Relaxed surfaces of Ag2NiCrF7 (Imma)

Miller indices refer to the conventional cell with roughly a = 7.2 Å, b = 10.3 Å, c = 7.7 Å. A slab's termination, or an adsorbate's site, needn't be the most stable one. Unless it was free, the lattice is the bulk crystal's, which may come from another functional.

A (013) slab (20 Ag, 10 Cr, 70 F and 10 Ni atoms), relaxed in r2SCAN+U with the first 44 atoms held:
110
Lattice="7.2972 0 0 3.6486 15.8656 0 0 0 26.6159" pbc="T T F"
Cr 3.649 3.125 11.163
Ag 7.297 3.125 11.163
Ni 5.473 11.058 11.163
Ni 9.122 11.058 11.163
F 7.297 14.523 11.776
F 7.297 10.871 11.911
F 2.249 4.136 11.973
F 5.048 4.136 11.973
F 2.249 9.377 12.162
F 5.048 9.377 12.162
F 3.649 14.406 12.246
Ag 1.824 0.172 12.403
Ag 5.473 0.172 12.403
Cr 3.649 8.105 12.403
Ag 7.297 8.105 12.403
F 3.649 1.803 12.56
F 2.249 6.832 12.644
F 5.048 6.832 12.644
F 5.048 12.073 12.834
F 9.546 12.073 12.834
F 7.297 5.338 12.895
F 7.297 1.686 13.03
Ni 1.824 5.151 13.644
Ni 5.473 5.151 13.644
Cr 3.649 13.084 13.644
Ag 7.297 13.084 13.644
F 3.649 8.616 14.257
F 3.649 4.965 14.392
F 5.048 14.095 14.454
F 9.546 14.095 14.454
F 1.4 3.471 14.643
F 5.898 3.471 14.643
F 7.297 8.499 14.728
Ag 3.649 2.198 14.884
Cr 7.297 2.198 14.884
Ag 5.473 10.131 14.884
Ag 9.122 10.131 14.884
F 3.649 11.762 15.041
F 1.4 0.925 15.125
F 5.898 0.925 15.125
F 5.898 6.166 15.315
F 8.697 6.166 15.315
F 7.297 15.297 15.376
F 7.297 11.645 15.511
F 5.881 5.116 7.148
F 1.479 5.091 7.164
Ag 3.67 3.935 7.376
F 7.295 10.385 7.353
F 1.343 2.594 7.513
F 5.947 2.627 7.542
Cr 7.315 3.989 7.513
Ag 5.459 11.71 7.735
Ag 9.13 11.712 7.735
F 3.646 12.917 7.677
F 5.798 8.082 7.899
F 8.792 8.083 7.898
F 3.652 1.345 7.958
F 7.297 13.446 8.1
Ag 3.645 9.318 8.631
Ni 1.868 1.105 8.69
Ni 5.433 1.112 8.696
Cr 7.295 8.955 8.662
F 7.299 0.735 9.116
F 7.314 4.466 9.287
Ag 5.321 6.247 9.424
Ag 1.979 6.251 9.439
F 5.907 9.989 9.547
F 8.681 9.989 9.552
F 5.895 15.283 9.605
F 8.694 15.291 9.602
F 3.651 4.396 9.718
Ag 3.65 13.934 9.818
Cr 7.298 13.997 9.891
F 7.295 7.61 10.038
F 5.891 12.756 10.213
F 8.712 12.763 10.212
F 2.219 2.108 10.338
F 5.081 2.107 10.349
F 3.648 11.215 10.386
F 3.65 7.687 10.514
Ag 3.649 6.947 16.034
Cr 7.297 7.152 16.131
Ni 5.497 15.121 16.142
Ni 9.1 15.124 16.144
F 7.296 2.721 16.734
F 3.65 14.968 16.876
F 5.847 8.178 16.951
F 8.744 8.182 16.956
F 3.636 2.621 17.109
F 5.893 13.399 17.104
F 8.698 13.406 17.105
Ag 3.648 12.526 17.336
Cr 7.298 12.146 17.408
Ag 1.792 4.285 17.456
Ag 5.507 4.274 17.474
F 7.297 5.939 17.562
F 5.773 10.876 17.562
F 8.824 10.882 17.561
F 2.289 0.267 17.813
F 5.021 0.266 17.822
F 3.651 5.545 17.806
Cr 3.654 1.43 18.507
Ni 5.567 9.235 18.521
Ni 9.031 9.242 18.523
Ag 7.31 1.203 18.561
F 3.65 9.266 18.687
F 7.297 12.333 19.204
F 2.221 2.282 19.337
F 5.09 2.305 19.312
F 7.299 9.033 19.277

A (112) slab (16 Ag, 8 Cr, 56 F and 8 Ni atoms, net moment 0.3 μB), relaxed in r2SCAN+U with the first 44 atoms held:
88
Lattice="7.3727 0 0 3.5324 12.0875 0 0 0 28.829" pbc="T T F"
F 2.219 5.601 11.66
F 9.131 8.273 11.709
F 5.962 1.263 11.773
Cr 2.375 3.711 11.866
Ag 6.061 3.711 11.866
Ag 4.141 9.755 11.866
Ni 7.827 9.755 11.866
F 6.16 6.16 11.959
F 6.523 11.238 12.024
F 2.53 1.822 12.073
F 9.3 10.761 12.774
F 0.596 0.028 12.945
F 3.904 4.067 12.977
F 1.145 3.917 13.309
Ni 2.489 0.398 13.478
Cr 6.176 0.398 13.478
Ag 4.255 6.442 13.478
Ag 7.942 6.442 13.478
F 7.366 8.967 13.647
F 4.382 0.768 14.011
F 4.607 8.817 13.978
F 6.584 2.123 14.182
F 1.988 1.646 14.932
F 5.981 11.062 14.883
F 2.35 6.723 14.997
Ag 4.37 3.128 15.089
Ni 8.056 3.128 15.089
Cr 6.136 9.172 15.089
Ag 9.822 9.172 15.089
F 6.752 4.611 15.247
F 9.922 11.621 15.182
F 6.291 7.282 15.296
F 2.156 4.134 15.997
F 4.358 5.489 16.168
F 7.665 9.527 16.201
F 4.906 9.377 16.532
Cr 2.564 5.859 16.701
Ni 6.251 5.859 16.701
Ag 4.33 11.902 16.701
Ag 8.017 11.902 16.701
F 7.595 2.34 16.87
F 4.836 2.19 17.202
F 8.144 6.228 17.234
F 2.972 7.584 17.405
F 3.571 10.48 7.384
F 8.043 10.357 7.679
F 5.549 3.549 7.948
Ag 5.773 10.056 8.01
Ag 7.548 4.533 8.615
F 5.54 7.806 8.609
Ni 4.105 4.41 8.744
Cr 9.62 10.499 8.695
F 5.932 0.333 8.788
F 2.538 5.479 8.868
F 9.759 8.592 8.94
F 5.438 5.316 9.765
F 7.7 6.679 9.767
F 3.798 10.805 9.873
Ag 0.425 1.009 10.168
Ni 2.231 7.087 10.198
F 8.389 10.587 10.199
Ag 4.062 0.747 10.266
Cr 5.897 7.102 10.272
F 3.58 3.373 10.35
F 8.248 3.318 10.716
F 4.101 7.366 10.886
F 6.325 8.79 11.007
F 6.298 4.385 18.013
Ni 4.498 8.544 18.244
F 6.104 11.934 18.191
Cr 6.367 2.493 18.314
F 5.659 6.958 18.284
Ag 8.063 8.599 18.363
F 6.438 0.573 18.499
F 2.808 5.106 18.482
Ag 2.812 2.306 18.786
F 3.041 9.726 18.761
F 5.911 9.411 19.248
F 7.876 2.837 19.439
Ag 8.054 5.146 19.525
F 8.169 10.808 19.561
F 5.172 2.849 19.744
Ag 4.805 5.124 19.733
Ni 10.009 11.267 19.822
Cr 6.284 11.211 20.051
F 4.389 11.538 20.427
F 3.211 0.842 20.546
F 6.551 10.424 21.648

A (321) slab (20 Ag, 10 Cr, 70 F and 10 Ni atoms), relaxed in r2SCAN+U with the first 66 atoms held:
110
Lattice="7.3727 0 0 0.8375 18.4393 0 0 0 29.2431" pbc="T T F"
F 5.789 16.167 11.426
F 5.543 1.355 11.669
Ni 2.07 3.265 11.742
Cr 5.757 3.265 11.742
Ag 2.489 12.484 11.742
Cr 6.176 12.484 11.742
F 5.971 5.175 11.814
F 1.966 9.689 12.005
F 6.562 8.801 12.057
F 2.111 1.345 12.303
F 3.963 3.551 12.324
F 7.705 13.283 12.592
F 4.945 13.646 12.622
Ag 0.379 6.365 12.798
Ag 4.066 6.365 12.798
Ag 0.798 15.585 12.798
Ni 4.484 15.585 12.798
F 4.023 17.524 12.974
F 1.264 17.887 13.004
F 4.168 9.18 13.272
F 6.02 11.386 13.293
F 1.569 3.929 13.539
F 6.165 3.042 13.591
F 2.161 7.556 13.782
Cr 1.956 0.246 13.855
Ag 5.642 0.246 13.855
Cr 2.375 9.466 13.855
Ni 6.061 9.466 13.855
F 2.589 11.376 13.927
F 5.957 15.89 14.118
F 3.18 15.002 14.17
F 6.102 7.546 14.416
F 0.581 9.752 14.437
F 3.485 1.045 14.705
F 0.726 1.407 14.735
Ni 0.265 3.347 14.911
Ag 3.951 3.347 14.911
Ag 0.684 12.566 14.911
Ag 4.37 12.566 14.911
F 7.177 5.286 15.087
F 4.417 5.648 15.117
F 0.786 15.381 15.385
F 2.638 17.587 15.406
F 2.783 9.243 15.704
F 5.56 10.13 15.652
F 6.151 13.757 15.895
Ag 2.26 6.447 15.968
Cr 5.946 6.447 15.968
Ni 2.679 15.667 15.968
Cr 6.365 15.667 15.968
F 6.579 17.577 16.04
F 1.737 3.652 16.231
F 6.333 2.764 16.283
F 2.72 13.747 16.529
F 4.572 15.953 16.55
F 7.476 7.246 16.818
F 4.716 7.609 16.848
Ag 0.15 0.328 17.024
Ag 3.837 0.328 17.024
Ag 0.569 9.548 17.024
Ni 4.255 9.548 17.024
F 3.794 11.487 17.2
F 1.035 11.85 17.23
F 3.939 3.143 17.498
F 5.791 5.349 17.519
F 6.773 15.444 17.817
F 5.091 4.521 7.624
F 1.924 5.195 8.537
Ag 7.091 4.572 8.613
F 3.285 7.731 8.687
Ni 3.807 3.979 8.89
F 1.67 10.005 9.299
Cr 2.42 6.553 9.838
F 2.653 2.843 9.899
F 5.365 3.255 9.875
F 4.083 5.614 9.935
Ag 3.832 9.713 9.934
F 0.683 7.473 10.045
F 6.349 13.614 10.347
Ag 5.613 7.334 10.367
Ni 0.556 9.44 10.681
Ag 5.092 18.212 10.787
F 7.43 11.289 10.971
F 4.564 11.617 11.021
F 0.18 3.101 11.187
F 1.845 5.293 11.223
F 3.153 7.643 11.182
F 1.95 1.396 17.859
Ni 5.804 3.491 17.923
Cr 2.085 3.313 18.127
Cr 2.548 12.66 18.105
F 2.18 5.254 18.257
F 2.86 8.781 18.32
Ag 6.589 13.198 18.272
F 5.648 9.725 18.522
F 0.194 3.43 18.667
F 4.028 13.538 18.929
Ag 3.849 6.597 18.953
F 1.372 13.785 18.958
Ag 0.427 6.436 19.13
F 2.484 11.408 19.627
F 5.798 7.259 19.748
F 2.682 3.166 19.82
F 0.607 8.901 19.778
Ni 2.425 9.546 20.014
Ag 5 12.119 20.178
Cr 6.084 9.084 20.369
F 4.165 9.304 20.785
F 6.471 10.842 20.936
F 6.534 8.41 21.969
